Relaxed structures: Al0.5625Ga0.4375As/GaAs on Al0.9375Ga0.0625As(001)

Each layer is strained to the substrate's lattice, and an alloy is one quasirandom cell.

A superlattice of the two layers (Al13As48Ga35), relaxed in r2SCAN:
96
Lattice="8.0115 0 0 0 8.0115 0 0 0 33.8743" pbc="T T T"
Al 0.001 4.008 0.707
Ga 4.006 4.007 0.711
Al 0.001 8.01 0.712
Al 4.005 8.01 0.717
As 2.002 0.003 2.124
As 6.009 0 2.122
As 2.001 4.003 2.121
As 6.011 4.005 2.12
Al 2.005 2.006 3.538
Ga 6.007 2.005 3.538
Ga 2.004 6.005 3.535
Ga 6.007 6.005 3.536
As 0.002 2.001 4.949
As 0 6.011 4.949
As 4.005 2 4.951
As 4.006 6.012 4.951
Al 4.007 0 6.366
Al 8.01 0 6.366
Ga 4.007 4.007 6.358
Ga 8.01 4.007 6.358
As 2.004 0.001 7.776
As 6.008 0.002 7.776
As 2.003 4.005 7.776
As 6.009 4.002 7.776
Al 2.003 2.004 9.189
Al 6.009 2.002 9.194
Al 2.002 6.008 9.185
Ga 6.008 6.006 9.187
As 0.001 2.004 10.604
As 4.005 2.001 10.602
As 0.001 6.009 10.603
As 4.003 6.011 10.601
Al 4.007 -0.001 12.02
Al 0 4.008 12.012
Ga 4.007 4.008 12.016
Al -0.001 8.011 12.017
As 2.003 0.001 13.426
As 6.009 0 13.426
As 2 4.004 13.427
As 6.011 4.006 13.428
Al 2.005 2.002 14.84
Ga 6.007 2.003 14.844
Ga 2.004 6.008 14.84
Ga 6.007 6.009 14.841
As 0.002 2.004 16.249
As 4.004 2.003 16.251
As 0 6.008 16.251
As 4.006 6.009 16.252
Ga 4.007 0 17.662
Ga 8.01 0.001 17.66
Ga 4.007 4.005 17.662
Ga 8.01 4.005 17.662
As 2.003 0 19.07
As 2.003 4.006 19.071
As 6.009 4.007 19.073
As 6.009 8.01 19.072
Ga 2.003 2.003 20.481
Ga 6.009 2.003 20.48
Ga 2.003 6.009 20.481
Ga 6.009 6.009 20.482
As 0 2.003 21.891
As 4.006 2.003 21.891
As 0 6.009 21.891
As 4.006 6.009 21.891
Ga 0 0 23.3
Ga 4.006 0 23.3
Ga 0 4.006 23.3
Ga 4.006 4.006 23.3
As 2.003 0 24.71
As 6.009 0 24.71
As 2.003 4.006 24.71
As 6.009 4.006 24.71
Ga 2.003 2.003 26.12
Ga 6.009 2.003 26.12
Ga 2.003 6.009 26.12
Ga 6.009 6.009 26.12
As 0 2.003 27.53
As 4.006 2.003 27.53
As 0 6.009 27.53
As 4.006 6.008 27.53
Ga 0 0 28.941
Ga 4.006 0 28.94
Ga 0 4.006 28.94
Ga 4.006 4.006 28.94
As 2.003 4.006 30.35
As 6.009 4.005 30.349
As 2.004 0 30.351
As 6.007 0 30.351
Ga 2.003 2.004 31.762
Ga 6.008 2.004 31.762
Ga 2.003 6.007 31.761
Ga 6.008 6.007 31.76
As 0 2.002 33.178
As 4.006 2 33.177
As 4.007 6.011 33.175
As 8.01 6.01 33.176
